Relaxed structures: Fd-3m ZrW2(100) on P4/mmm TiAlN2(001) [rock salt (100)]

4 cells of ZrW2(100) on 13 of TiAlN2(001), with [01-1] along [320]; the film is strained by −2.0% and −2.0% in the plane and +1.9% along its normal. The learned potential PET-MAD placed the film on the substrate, for up to three pairs of terminations. DFT then relaxed up to 6 Å on each side of the interface, with the rest of the substrate held and the rest of the film rigid, and the same atoms of each slab alone.

The interface (39 Al, 78 N, 39 Ti, 56 W and 28 Zr atoms), relaxed in r2SCAN+rVV10:
240
Lattice="-8.7701 -5.8468 0 5.8468 -8.7701 0 0 0 38.4" pbc="T T F"
N -1.466 -13.155 6.731
N -4.39 -10.231 6.731
N -1.466 -10.231 6.731
N 1.457 -10.231 6.731
N -7.313 -7.308 6.731
N -4.39 -7.308 6.731
N -1.466 -7.308 6.731
N 1.457 -7.308 6.731
N 4.38 -7.308 6.731
N -4.39 -4.385 6.731
N -1.466 -4.385 6.731
N 1.457 -4.385 6.731
N -1.466 -1.461 6.731
Al -2.924 -14.614 6.818
Al -2.924 -11.691 6.818
Al 0 -11.691 6.818
Al -5.847 -8.768 6.818
Al -2.924 -8.768 6.818
Al 0 -8.768 6.818
Al 2.923 -8.768 6.818
Al -5.847 -5.844 6.818
Al -2.924 -5.844 6.818
Al 0 -5.844 6.818
Al 2.923 -5.844 6.818
Al -2.924 -2.921 6.818
Al 0 -2.921 6.818
Ti -1.462 -13.155 8.89
N -2.924 -11.694 8.896
N -0.001 -11.694 8.896
Ti -4.385 -10.232 8.89
Ti -1.462 -10.232 8.89
Ti 1.461 -10.232 8.89
N -5.847 -8.77 8.896
N -2.924 -8.77 8.896
N -0.001 -8.77 8.896
N 2.923 -8.77 8.896
Ti -7.309 -7.309 8.89
Ti -4.385 -7.309 8.89
Ti -1.462 -7.309 8.89
Ti 1.461 -7.309 8.89
Ti 4.385 -7.309 8.89
N -5.847 -5.847 8.896
N -2.924 -5.847 8.896
N -0.001 -5.847 8.896
N 2.923 -5.847 8.896
Ti -4.386 -4.385 8.89
Ti -1.462 -4.385 8.89
Ti 1.461 -4.385 8.89
N -2.924 -2.924 8.896
N -0.001 -2.924 8.896
Ti -1.462 -1.462 8.89
N -0.001 0 8.896
N -1.462 -13.155 10.974
Al -2.923 -11.694 10.974
Al 0 -11.694 10.974
N -4.385 -10.232 10.974
N -1.462 -10.232 10.974
N 1.462 -10.232 10.974
Al -5.847 -8.77 10.974
Al -2.923 -8.77 10.974
Al 0 -8.77 10.974
Al 2.923 -8.77 10.974
N -7.308 -7.308 10.974
N -4.385 -7.308 10.974
N -1.462 -7.308 10.974
N 1.462 -7.308 10.974
N 4.385 -7.308 10.974
Al -5.847 -5.847 10.974
Al -2.923 -5.847 10.974
Al 0 -5.847 10.974
Al 2.923 -5.847 10.974
N -4.385 -4.385 10.974
N -1.462 -4.385 10.974
N 1.462 -4.385 10.974
Al -2.923 -2.923 10.974
Al 0 -2.923 10.974
N -1.462 -1.462 10.974
Al 0 0 10.974
N -2.915 -14.605 13.015
N -2.921 -11.688 13.042
N -0.003 -11.69 13.017
N -5.844 -8.764 13.033
N -2.924 -8.772 13.038
N 0.001 -8.771 13.039
N 2.922 -8.768 13.03
N 0.008 -5.854 13.034
N 2.937 -5.851 13.034
N -5.844 -5.837 13.013
N -2.929 -5.849 13.04
N -2.923 -2.923 13.047
N 0.009 -2.913 13.045
Ti -1.459 -13.145 13.081
Ti -4.378 -10.228 13.101
Ti -1.461 -10.235 13.089
Ti 1.451 -10.234 13.082
Ti -7.29 -7.276 13.076
Ti -4.39 -7.308 13.092
Ti -1.463 -7.32 13.089
Ti 1.471 -7.312 13.081
Ti 4.397 -7.307 13.091
Ti -4.408 -4.388 13.089
Ti -1.459 -4.399 13.083
Ti 1.483 -4.393 13.079
Ti -1.46 -1.432 13.088
N 1.446 -10.246 15.134
N -7.287 -7.255 15.117
N -1.465 -7.316 15.145
N 1.486 -7.314 15.146
N -1.451 -4.412 15.08
N 1.499 -4.404 15.101
Al -2.939 -2.93 15.148
Al 0.04 -2.856 15.102
N -1.463 -1.413 15.114
N -1.454 -13.13 15.156
N -4.387 -10.218 15.17
N -1.453 -10.23 15.155
Al -0.004 -8.779 15.223
Al 2.919 -8.768 15.233
Al -5.848 -8.739 15.234
N -4.394 -7.312 15.154
N 4.404 -7.319 15.157
Al -2.937 -5.87 15.197
Al 0.038 -5.878 15.191
Al 2.95 -5.867 15.22
N -4.416 -4.385 15.151
Al -2.881 -14.573 15.279
Al -2.878 -11.679 15.266
Al -0.033 -11.697 15.301
Al -2.928 -8.788 15.264
Al -5.891 -5.814 15.281
N -2.899 -2.959 17.045
N 0.048 -2.869 16.961
N 0.01 -8.757 17.147
N -2.909 -5.861 17.118
N -2.902 -11.655 17.189
N -5.888 -8.75 17.201
N -2.95 -8.776 17.213
N 2.914 -8.804 17.203
N 0.046 -5.853 17.182
N 2.945 -5.891 17.2
N -5.893 -5.813 17.238
Ti -1.369 -4.35 17.195
N -2.888 -14.563 17.255
N -0.004 -11.674 17.328
Ti 1.48 -4.385 17.269
Ti -1.397 -1.497 17.34
Ti 1.467 -10.25 17.352
Ti -4.473 -7.256 17.404
Ti -1.412 -7.329 17.39
Ti 4.372 -7.277 17.385
Ti -4.378 -4.405 17.438
Ti -4.393 -10.258 17.456
Ti -1.468 -10.191 17.594
Ti -7.344 -7.291 17.648
Ti 1.459 -7.336 17.589
Ti -1.462 -13.092 17.727
W -2.579 -5.986 19.241
W -2.598 -3.276 19.168
W -3.405 -8.446 19.296
W -6.275 -9.271 19.399
W 3.032 -9.239 19.373
W 5.494 -8.399 19.389
W 0.147 -5.155 19.392
W 0.498 -11.257 19.536
Zr 2.799 -6.421 20.225
Zr -0.152 -2.205 20.411
Zr -4.658 -5.034 20.546
Zr -1.446 -9.471 20.591
W -2.948 -12.01 21.129
W -4.47 -9.84 21.288
W 1.284 -9.002 21.279
W -5.943 -7.633 21.261
W -0.184 -6.826 21.252
W -7.438 -5.415 21.285
W -1.643 -4.648 21.409
W -3.182 -2.38 21.475
Zr 4.265 -8.642 22.295
Zr -3.061 -7.248 22.341
Zr 1.342 -4.325 22.284
Zr -0.161 -11.623 22.424
W -4.866 -11.639 23.229
W 1.697 -7.198 23.25
W -2.683 -10.195 23.263
W -0.494 -8.66 23.284
W -7.802 -7.256 23.276
W -5.639 -5.809 23.289
W -3.447 -4.307 23.322
W -1.24 -2.824 23.309
Zr -2.339 -13.083 24.239
Zr -5.244 -8.717 24.24
Zr -0.863 -5.777 24.249
Zr 2.05 -10.127 24.263
W -0.867 -10.525 25.223
W -2.329 -8.333 25.223
W 3.518 -7.602 25.223
W -3.79 -6.14 25.223
W 2.056 -5.41 25.223
W -5.252 -3.948 25.223
W 0.595 -3.217 25.223
W -0.867 -1.025 25.223
Zr -3.791 -10.89 26.192
Zr 0.594 -7.966 26.192
Zr -6.714 -6.505 26.192
Zr -2.329 -3.581 26.192
W -3.428 -13.815 27.16
W -1.226 -12.348 27.161
W 0.957 -10.892 27.16
W -6.351 -9.43 27.16
W 3.159 -9.425 27.161
W -4.149 -7.963 27.161
W -1.966 -6.507 27.16
W 0.236 -5.04 27.161
Zr -1.597 -9.429 28.126
Zr 2.788 -6.506 28.126
Zr -4.52 -5.044 28.126
Zr -0.135 -2.121 28.126
W -3.057 -11.986 29.096
W -4.519 -9.793 29.097
W 1.328 -9.063 29.096
W -5.98 -7.601 29.096
W -0.134 -6.869 29.097
W -7.442 -5.408 29.097
W -1.595 -4.678 29.096
W -3.057 -2.484 29.097
Zr -0.133 -11.62 30.049
Zr 4.252 -8.697 30.049
Zr -3.056 -7.235 30.049
Zr 1.329 -4.312 30.049
W -4.886 -11.622 31.009
W -2.682 -10.154 31.012
W -0.501 -8.698 31.009
W -7.81 -7.237 31.009
W 1.703 -7.23 31.012
W -5.606 -5.769 31.012
W -3.425 -4.313 31.009
W -1.221 -2.845 31.012
Zr -2.323 -13.078 31.768
Zr 2.062 -10.154 31.768
Zr -5.247 -8.693 31.768
Zr -0.862 -5.769 31.768

The strained slab of Fd-3m ZrW2(100) alone (56 W and 28 Zr atoms), relaxed in r2SCAN+rVV10:
84
Lattice="-8.7701 -5.8468 0 5.8468 -8.7701 0 0 0 25.6" pbc="T T F"
W -3.287 -13.677 6.679
W -0.97 -12.135 6.681
W 1.098 -10.753 6.679
W -6.21 -9.292 6.679
W 3.415 -9.212 6.681
W -3.893 -7.75 6.681
W -1.825 -6.368 6.679
W 0.492 -4.827 6.681
Zr -1.397 -9.252 7.502
Zr 2.988 -6.328 7.502
Zr -4.321 -4.867 7.502
Zr 0.064 -1.943 7.502
W -2.863 -11.804 8.45
W -4.317 -9.624 8.451
W 1.522 -8.88 8.45
W -5.787 -7.419 8.45
W 0.068 -6.7 8.451
W -7.24 -5.239 8.451
W -1.402 -4.495 8.45
W -2.855 -2.315 8.451
Zr 0.064 -11.445 9.454
Zr 4.449 -8.522 9.454
Zr -2.859 -7.06 9.454
Zr 1.526 -4.136 9.454
W -4.687 -11.446 10.407
W -2.493 -9.983 10.408
W -0.302 -8.522 10.407
W -7.61 -7.061 10.407
W 1.892 -7.06 10.408
W -5.417 -5.598 10.408
W -3.225 -4.137 10.407
W -1.032 -2.675 10.408
Zr -2.128 -12.907 11.378
Zr 2.257 -9.983 11.378
Zr -5.052 -8.522 11.378
Zr -0.667 -5.598 11.378
W -0.667 -10.349 12.351
W -2.129 -8.157 12.351
W 3.718 -7.425 12.351
W -3.59 -5.964 12.351
W 2.256 -5.233 12.351
W -5.052 -3.772 12.351
W 0.795 -3.04 12.351
W -0.667 -0.848 12.351
Zr -3.591 -10.713 13.32
Zr 0.794 -7.79 13.32
Zr -6.514 -6.328 13.32
Zr -2.129 -3.405 13.32
W -3.228 -13.639 14.288
W -1.026 -12.171 14.289
W 1.157 -10.716 14.288
W -6.152 -9.254 14.288
W 3.359 -9.248 14.289
W -3.95 -7.787 14.289
W -1.766 -6.33 14.288
W 0.435 -4.863 14.289
Zr -1.397 -9.253 15.254
Zr 2.988 -6.329 15.254
Zr -4.32 -4.868 15.254
Zr 0.065 -1.944 15.254
W -2.857 -11.81 16.224
W -4.319 -9.616 16.225
W 1.528 -8.886 16.224
W -5.78 -7.425 16.224
W 0.066 -6.693 16.225
W -7.242 -5.231 16.225
W -1.395 -4.501 16.224
W -2.857 -2.308 16.225
Zr 0.067 -11.444 17.177
Zr 4.452 -8.521 17.177
Zr -2.857 -7.059 17.177
Zr 1.528 -4.136 17.177
W -4.687 -11.445 18.137
W -2.483 -9.977 18.14
W -0.302 -8.522 18.137
W -7.61 -7.06 18.137
W 1.902 -7.054 18.14
W -5.406 -5.592 18.14
W -3.225 -4.137 18.137
W -1.021 -2.669 18.14
Zr -2.123 -12.901 18.896
Zr 2.261 -9.978 18.896
Zr -5.047 -8.516 18.896
Zr -0.662 -5.593 18.896

The interface (39 Al, 78 N, 39 Ti, 56 W and 28 Zr atoms), relaxed in r2SCAN+rVV10:
240
Lattice="-8.7701 -5.8468 0 5.8468 -8.7701 0 0 0 38.4" pbc="T T F"
N -1.466 -13.155 6.873
N -4.39 -10.231 6.873
N -1.466 -10.231 6.873
N 1.457 -10.231 6.873
N -7.313 -7.308 6.873
N -4.39 -7.308 6.873
N -1.466 -7.308 6.873
N 1.457 -7.308 6.873
N 4.38 -7.308 6.873
N -4.39 -4.385 6.873
N -1.466 -4.385 6.873
N 1.457 -4.385 6.873
N -1.466 -1.461 6.873
Al -2.924 -14.614 6.96
Al -2.924 -11.691 6.96
Al 0 -11.691 6.96
Al -5.847 -8.768 6.96
Al -2.924 -8.768 6.96
Al 0 -8.768 6.96
Al 2.923 -8.768 6.96
Al -5.847 -5.844 6.96
Al -2.924 -5.844 6.96
Al 0 -5.844 6.96
Al 2.923 -5.844 6.96
Al -2.924 -2.921 6.96
Al 0 -2.921 6.96
Ti -1.462 -13.155 9.031
N -2.924 -11.694 9.037
N -0.001 -11.694 9.037
Ti -4.385 -10.232 9.031
Ti -1.462 -10.232 9.031
Ti 1.461 -10.232 9.031
N -5.847 -8.77 9.037
N -2.924 -8.77 9.037
N -0.001 -8.77 9.037
N 2.923 -8.77 9.037
Ti -7.309 -7.309 9.031
Ti -4.385 -7.309 9.031
Ti -1.462 -7.309 9.031
Ti 1.461 -7.309 9.031
Ti 4.385 -7.309 9.031
N -5.847 -5.847 9.037
N -2.924 -5.847 9.037
N -0.001 -5.847 9.037
N 2.923 -5.847 9.037
Ti -4.386 -4.385 9.031
Ti -1.462 -4.385 9.031
Ti 1.461 -4.385 9.031
N -2.924 -2.924 9.037
N -0.001 -2.924 9.037
Ti -1.462 -1.462 9.031
N -0.001 0 9.037
N -1.462 -13.155 11.116
Al -2.923 -11.694 11.116
Al 0 -11.694 11.116
N -4.385 -10.232 11.116
N -1.462 -10.232 11.116
N 1.462 -10.232 11.116
Al -5.847 -8.77 11.116
Al -2.923 -8.77 11.116
Al 0 -8.77 11.116
Al 2.923 -8.77 11.116
N -7.308 -7.308 11.116
N -4.385 -7.308 11.116
N -1.462 -7.308 11.116
N 1.462 -7.308 11.116
N 4.385 -7.308 11.116
Al -5.847 -5.847 11.116
Al -2.923 -5.847 11.116
Al 0 -5.847 11.116
Al 2.923 -5.847 11.116
N -4.385 -4.385 11.116
N -1.462 -4.385 11.116
N 1.462 -4.385 11.116
Al -2.923 -2.923 11.116
Al 0 -2.923 11.116
N -1.462 -1.462 11.116
Al 0 0 11.116
Ti -1.456 -13.138 13.224
N -2.921 -11.69 13.178
N 0.001 -11.688 13.168
Ti -4.377 -10.237 13.226
Ti -1.455 -10.226 13.226
Ti 1.45 -10.232 13.227
N -5.842 -8.774 13.19
N -2.917 -8.768 13.185
N 0 -8.77 13.177
N 2.917 -8.772 13.185
N 5.842 -8.766 13.19
Ti -7.308 -7.308 13.213
Ti -4.372 -7.299 13.222
Ti -1.45 -7.308 13.227
Ti 1.455 -7.315 13.225
Ti 4.377 -7.303 13.226
N -0.001 -5.852 13.168
N -5.848 -5.841 13.183
N -2.918 -5.844 13.179
N 2.921 -5.85 13.178
Ti -4.386 -4.377 13.228
Ti -1.461 -4.393 13.228
Ti 1.456 -4.402 13.224
N -2.929 -2.926 13.179
N 0.002 -2.929 13.184
Ti -1.475 -1.471 13.223
N -7.308 -7.308 15.244
Al -2.922 -14.612 15.283
N -1.458 -13.124 15.282
N -4.369 -10.254 15.286
N -1.466 -10.229 15.305
N 1.451 -10.243 15.296
Al -5.847 -8.775 15.283
N -4.372 -7.284 15.256
N -1.45 -7.297 15.294
N 1.466 -7.311 15.305
N 4.37 -7.286 15.287
Al -5.871 -5.829 15.32
N -4.384 -4.387 15.294
N -1.464 -4.382 15.293
N 1.458 -4.416 15.282
Al 0.024 -2.941 15.319
N -1.475 -1.486 15.257
Al -2.906 -11.668 15.356
Al 0 -11.661 15.422
Al 0 -8.77 15.428
Al 2.876 -8.795 15.378
Al -2.876 -8.745 15.377
Al -2.888 -5.854 15.367
Al 0 -5.88 15.42
Al 2.907 -5.873 15.355
Al -2.959 -2.916 15.368
N -5.829 -8.769 17.205
N 5.829 -8.771 17.205
N 2.936 -8.816 17.313
N -2.935 -8.723 17.312
N -5.895 -5.859 17.323
N -2.912 -5.849 17.349
N 0.048 -2.913 17.322
N -2.931 -11.673 17.388
N -0.023 -11.708 17.37
N 0 -8.77 17.356
Ti -4.454 -7.257 17.38
N 2.932 -5.867 17.388
N 0.023 -5.833 17.369
N -2.935 -2.921 17.352
Ti -1.391 -1.514 17.381
Ti -1.556 -13.223 17.529
Ti -4.42 -10.247 17.474
Ti 4.421 -7.292 17.475
Ti -4.378 -4.394 17.505
Ti -1.473 -4.378 17.499
Ti 1.557 -4.319 17.523
Ti -1.489 -10.204 17.627
Ti -7.308 -7.309 17.553
Ti 1.489 -7.334 17.627
Ti 1.434 -10.231 17.831
Ti -1.434 -7.308 17.833
Zr 3.506 -9.027 19.541
Zr -3.512 -8.507 19.542
Zr -0.141 -12.233 19.608
W -3.312 -5.628 19.552
Zr 0.137 -5.292 19.603
W -2.534 -3.137 19.554
W -3.107 -11.381 19.689
W 3.105 -6.153 19.69
W -6.025 -6.473 19.874
W 0.177 -2.279 19.881
W -0.982 -9.564 20.262
W 0.978 -7.962 20.262
Zr -2.724 -13.901 21.003
Zr -6.055 -9.469 20.998
Zr 1.508 -10.742 21.311
Zr -1.511 -6.781 21.31
W -4.386 -7 21.959
W -5.728 -4.836 22.038
W -0.126 -3.914 22.034
W -1.468 -1.75 21.962
W -1.447 -11.403 22.066
W -2.942 -9.263 22.113
W 2.937 -8.258 22.113
W 1.441 -6.118 22.065
Zr -4.388 -11.683 22.919
Zr -7.312 -7.299 22.961
Zr -2.926 -4.375 22.989
Zr -0.002 -8.759 23.12
W -1.815 -13.168 23.987
W 0.385 -11.714 24.014
W 2.588 -10.206 24.021
W -4.77 -8.783 23.98
W 4.763 -8.736 23.981
W -2.594 -7.313 24.02
W -0.391 -5.804 24.013
W 1.808 -4.351 23.986
Zr -2.196 -10.22 24.959
Zr 2.189 -7.297 24.959
Zr -5.119 -5.835 24.959
Zr -0.734 -2.912 24.959
W -3.658 -12.78 25.928
W -5.119 -10.586 25.928
W 0.727 -9.856 25.928
W -6.581 -8.395 25.928
W -0.734 -7.663 25.928
W -8.043 -6.202 25.928
W -2.196 -5.471 25.928
W -3.658 -3.278 25.928
Zr -0.735 -12.415 26.907
Zr 3.65 -9.492 26.907
Zr -3.659 -8.03 26.907
Zr 0.727 -5.107 26.907
W -3.293 -10.953 27.871
W -1.096 -9.489 27.873
W 1.092 -8.03 27.871
W -6.216 -6.568 27.871
W 3.289 -6.565 27.873
W -4.019 -5.104 27.873
W -1.831 -3.645 27.871
W 0.366 -2.18 27.873
Zr -2.924 -13.875 28.835
Zr 1.461 -10.952 28.835
Zr -5.847 -9.49 28.835
Zr -1.462 -6.567 28.835
W -1.462 -11.317 29.806
W -2.92 -9.13 29.805
W 2.923 -8.393 29.806
W -4.386 -6.932 29.806
W 1.466 -6.207 29.805
W -5.843 -4.745 29.805
W -0.001 -4.008 29.806
W -1.458 -1.822 29.805
Zr -4.386 -11.68 30.736
Zr -0.001 -8.756 30.736
Zr -7.309 -7.295 30.736
Zr -2.925 -4.371 30.736
W -1.891 -13.183 31.576
W 0.432 -11.637 31.574
W 2.494 -10.26 31.576
W -4.814 -8.798 31.576
W 4.817 -8.714 31.574
W -2.492 -7.252 31.574
W -0.429 -5.875 31.576
W 1.894 -4.329 31.574

The strained slab of Fd-3m ZrW2(100) alone (56 W and 28 Zr atoms), relaxed in r2SCAN+rVV10:
84
Lattice="-8.7701 -5.8468 0 5.8468 -8.7701 0 0 0 25.6" pbc="T T F"
Zr -0.789 -12.34 6.695
Zr 3.596 -9.417 6.695
Zr -3.713 -7.955 6.695
Zr 0.673 -5.032 6.695
W -3.368 -10.893 7.447
W -1.133 -9.402 7.448
W 1.017 -7.97 7.447
W -6.292 -6.508 7.447
W 3.253 -6.479 7.448
W -4.056 -5.017 7.448
W -1.907 -3.585 7.447
W 0.329 -2.094 7.448
Zr -2.982 -13.802 8.45
Zr 1.403 -10.879 8.45
Zr -5.905 -9.417 8.45
Zr -1.52 -6.494 8.45
W -1.523 -11.24 9.374
W -2.979 -9.056 9.374
W 2.862 -8.317 9.374
W -4.446 -6.855 9.374
W 1.406 -6.133 9.374
W -5.902 -4.671 9.374
W -0.061 -3.932 9.374
W -1.517 -1.748 9.374
Zr -4.443 -11.61 10.331
Zr -0.058 -8.686 10.331
Zr -7.367 -7.225 10.331
Zr -2.982 -4.301 10.331
W -1.884 -13.071 11.312
W 0.306 -11.611 11.312
W 2.501 -10.147 11.312
W -4.807 -8.686 11.312
W 4.691 -8.688 11.312
W -2.618 -7.226 11.312
W -0.422 -5.762 11.312
W 1.767 -4.302 11.312
Zr -2.25 -10.148 12.279
Zr 2.135 -7.224 12.279
Zr -5.174 -5.762 12.279
Zr -0.789 -2.839 12.279
W -3.713 -12.707 13.248
W -5.174 -10.514 13.248
W 0.672 -9.784 13.248
W -6.636 -8.322 13.248
W -0.789 -7.591 13.248
W -8.098 -6.129 13.248
W -2.251 -5.399 13.248
W -3.712 -3.205 13.248
Zr -0.79 -12.342 14.227
Zr 3.595 -9.419 14.227
Zr -3.713 -7.957 14.227
Zr 0.672 -5.034 14.227
W -3.348 -10.881 15.191
W -1.15 -9.416 15.193
W 1.037 -7.957 15.191
W -6.271 -6.496 15.191
W 3.235 -6.493 15.193
W -4.074 -5.031 15.193
W -1.886 -3.572 15.191
W 0.311 -2.108 15.193
Zr -2.979 -13.803 16.155
Zr 1.406 -10.879 16.155
Zr -5.902 -9.418 16.155
Zr -1.517 -6.494 16.155
W -1.517 -11.244 17.126
W -2.974 -9.057 17.126
W 2.868 -8.321 17.126
W -4.44 -6.859 17.126
W 1.411 -6.134 17.126
W -5.898 -4.673 17.126
W -0.055 -3.936 17.126
W -1.513 -1.749 17.126
Zr -4.441 -11.607 18.057
Zr -0.056 -8.684 18.057
Zr -7.364 -7.222 18.057
Zr -2.979 -4.299 18.057
W -1.945 -13.111 18.896
W 0.377 -11.564 18.894
W 2.44 -10.187 18.896
W -4.869 -8.726 18.896
W 4.762 -8.641 18.894
W -2.546 -7.179 18.894
W -0.484 -5.802 18.896
W 1.839 -4.256 18.894

The interface (39 Al, 78 N, 39 Ti, 56 W and 28 Zr atoms), relaxed in r2SCAN+rVV10:
240
Lattice="-8.7701 -5.8468 0 5.8468 -8.7701 0 0 0 38.4" pbc="T T F"
Ti -1.467 -13.156 6.831
N -2.928 -11.694 6.781
N -0.005 -11.694 6.781
Ti -4.39 -10.233 6.831
Ti -1.467 -10.233 6.831
Ti 1.457 -10.233 6.831
N -5.852 -8.771 6.781
N -2.929 -8.771 6.781
N -0.005 -8.771 6.781
N 2.918 -8.771 6.781
N 5.842 -8.771 6.781
Ti -7.313 -7.31 6.831
Ti -4.39 -7.31 6.831
Ti -1.467 -7.31 6.831
Ti 1.457 -7.31 6.831
Ti 4.38 -7.31 6.831
N -5.852 -5.847 6.781
N -2.928 -5.847 6.781
N -0.005 -5.847 6.781
N 2.918 -5.847 6.781
Ti -4.39 -4.386 6.831
Ti -1.467 -4.386 6.831
Ti 1.457 -4.386 6.831
N -2.928 -2.924 6.781
N -0.005 -2.924 6.781
Ti -1.467 -1.463 6.831
N -1.463 -13.155 8.838
Al -2.923 -11.693 8.838
Al 0 -11.693 8.838
N -4.386 -10.232 8.838
N -1.463 -10.232 8.838
N 1.461 -10.232 8.838
Al -5.846 -8.77 8.838
Al -2.923 -8.77 8.838
Al 0 -8.77 8.838
Al 2.924 -8.77 8.838
N -7.31 -7.308 8.838
N -4.386 -7.308 8.838
N -1.463 -7.308 8.838
N 1.461 -7.308 8.838
N 4.384 -7.308 8.838
Al -5.846 -5.847 8.838
Al -2.923 -5.847 8.838
Al 0 -5.847 8.838
Al 2.924 -5.847 8.838
N -4.386 -4.385 8.838
N -1.463 -4.385 8.838
N 1.461 -4.385 8.838
Al -2.923 -2.923 8.838
Al 0 -2.923 8.838
N -1.463 -1.462 8.838
Al 0 0 8.838
Ti -1.462 -13.155 10.918
N -2.923 -11.694 10.918
N 0 -11.694 10.918
Ti -4.385 -10.232 10.918
Ti -1.462 -10.232 10.918
Ti 1.462 -10.232 10.918
N -5.847 -8.77 10.918
N -2.923 -8.77 10.918
N 0 -8.77 10.918
N 2.923 -8.77 10.918
Ti -7.308 -7.308 10.918
Ti -4.385 -7.308 10.918
Ti -1.462 -7.308 10.918
Ti 1.462 -7.308 10.918
Ti 4.385 -7.308 10.918
N -5.847 -5.847 10.918
N -2.923 -5.847 10.918
N 0 -5.847 10.918
N 2.923 -5.847 10.918
Ti -4.385 -4.385 10.918
Ti -1.462 -4.385 10.918
Ti 1.462 -4.385 10.918
N -2.923 -2.923 10.918
N 0 -2.923 10.918
Ti -1.462 -1.462 10.918
N 0 0 10.918
N -1.468 -13.175 12.987
Al -2.924 -11.687 13.005
Al 0.024 -11.69 13.017
N -4.383 -10.221 13.01
N -1.458 -10.216 12.982
N 1.475 -10.236 13.006
Al 0.005 -8.759 13.045
N -7.31 -7.316 12.998
N -4.377 -7.32 12.989
N -1.463 -7.314 13.003
N 1.463 -7.304 12.987
N 4.378 -7.309 12.999
Al -0.013 -5.862 13.034
Al -5.839 -5.843 13.048
Al -2.915 -5.84 13.025
N -4.384 -4.371 12.996
N -1.476 -4.375 12.992
N 1.466 -4.395 13.007
Al -0.018 -2.933 13.033
N -1.466 -1.463 13.006
Al -0.011 -0.013 13.042
Al -5.83 -8.779 13.073
Al -2.9 -8.754 13.066
Al 2.914 -8.78 13.083
Al 2.903 -5.851 13.072
Al -2.933 -2.913 13.077
N -2.911 -11.687 14.948
N 0.01 -11.69 14.97
N -5.825 -8.761 15.05
N 0.006 -8.761 15.001
N 2.914 -8.768 15.042
N -5.835 -5.858 15.014
N -0.027 -5.853 15.02
N -2.926 -5.839 14.956
N -0.021 -2.939 15.002
N -2.88 -8.762 15.134
N 2.908 -5.856 15.078
N -2.944 -2.913 15.127
N -0.004 -0.012 15.063
Ti -1.469 -13.127 15.188
Ti -4.336 -10.271 15.227
Ti -1.424 -10.291 15.173
Ti -7.334 -7.33 15.169
Ti 1.375 -7.302 15.248
Ti 4.446 -7.276 15.185
Ti -4.289 -7.231 15.21
Ti -1.462 -4.433 15.227
Ti 1.369 -4.384 15.236
Ti 1.428 -10.22 15.312
Ti -4.439 -4.352 15.264
Ti -1.45 -1.503 15.293
Ti -1.42 -7.266 15.355
N -1.497 -13.38 17.143
N -1.18 -10.146 17.128
Al -5.815 -8.724 17.06
N -7.148 -7.341 17.148
N -4.396 -7.125 17.129
Al -8.744 -5.861 17.125
Al 2.859 -5.913 17.128
N -4.443 -10.072 17.178
Al -2.775 -9.087 17.185
N 1.51 -7.442 17.164
N 4.292 -7.248 17.151
N -1.817 -4.502 17.183
N 1.612 -4.418 17.182
N -1.42 -1.284 17.202
N 1.652 -10.166 17.326
Al 2.97 -8.706 17.278
Al -5.81 -5.86 17.276
N -4.622 -4.223 17.262
Al -3.005 -3.028 17.268
N -1.543 -7.475 17.476
Al -0.599 -11.801 17.633
Al 0.129 -8.782 17.625
Al -2.856 -6.014 17.835
Al -0.142 -4.199 17.901
Al -4.081 -12.517 18.941
Al 1.327 -1.997 18.991
W -4.38 -9.607 19.318
W 2.259 -10.482 19.416
W -0.118 -6.572 19.404
W -7.423 -4.976 19.383
W 1.862 -4.97 19.406
W -4.962 -4.08 19.385
W -1.166 -0.904 19.351
W -2.353 -8.089 19.513
Zr -1.992 -11.002 20.448
Zr -4.898 -6.651 20.383
Zr 2.349 -7.913 20.479
Zr -0.609 -3.533 20.568
W -3.491 -13.53 21.338
W -4.943 -11.285 21.349
W -6.39 -9.081 21.334
W -0.506 -8.369 21.331
W -2.027 -6.17 21.309
W 0.855 -10.633 21.447
W -7.899 -6.874 21.378
W -3.475 -3.945 21.432
Zr -3.464 -8.763 22.344
Zr 0.895 -5.778 22.345
Zr -6.395 -4.401 22.336
Zr -2.061 -1.389 22.37
W -3.114 -11.666 23.304
W -0.939 -10.201 23.322
W 1.251 -8.71 23.33
W -6.025 -7.283 23.299
W 3.456 -7.263 23.308
W -3.837 -5.842 23.31
W -1.654 -4.357 23.323
W 0.536 -2.873 23.326
Zr -5.673 -10.194 24.271
Zr -1.29 -7.273 24.268
Zr -8.603 -5.81 24.279
Zr -4.22 -2.895 24.307
W -1.291 -12.025 25.258
W -2.753 -9.833 25.258
W 3.094 -9.101 25.258
W -4.214 -7.64 25.258
W 1.632 -6.91 25.258
W -5.676 -5.448 25.258
W 0.171 -4.716 25.258
W -1.291 -2.524 25.258
Zr -4.215 -12.39 26.228
Zr 0.17 -9.466 26.228
Zr -7.138 -8.005 26.228
Zr -2.753 -5.081 26.228
W -4.574 -9.463 27.197
W -2.39 -8.007 27.196
W -0.189 -6.539 27.197
W -7.497 -5.078 27.197
W 1.994 -5.083 27.196
W -5.314 -3.622 27.196
W -3.112 -2.154 27.197
W -0.929 -0.698 27.196
Zr -2.021 -10.929 28.162
Zr 2.364 -8.006 28.162
Zr -4.944 -6.544 28.162
Zr -0.559 -3.62 28.162
W -3.481 -13.486 29.132
W -4.943 -11.293 29.132
W 0.904 -10.563 29.132
W -6.404 -9.101 29.132
W -0.558 -8.369 29.132
W -7.866 -6.907 29.132
W -2.019 -6.178 29.132
W -3.481 -3.984 29.132
Zr -3.481 -8.735 30.085
Zr 0.904 -5.812 30.085
Zr -6.404 -4.35 30.085
Zr -2.019 -1.427 30.085
W -3.107 -11.653 31.048
W -0.926 -10.198 31.045
W 1.278 -8.73 31.048
W -6.03 -7.268 31.048
W 3.459 -7.275 31.045
W -3.849 -5.813 31.045
W -1.645 -4.345 31.048
W 0.536 -2.889 31.045
Zr -5.671 -10.192 31.804
Zr -1.286 -7.269 31.804
Zr -8.594 -5.807 31.804
Zr -4.209 -2.884 31.804
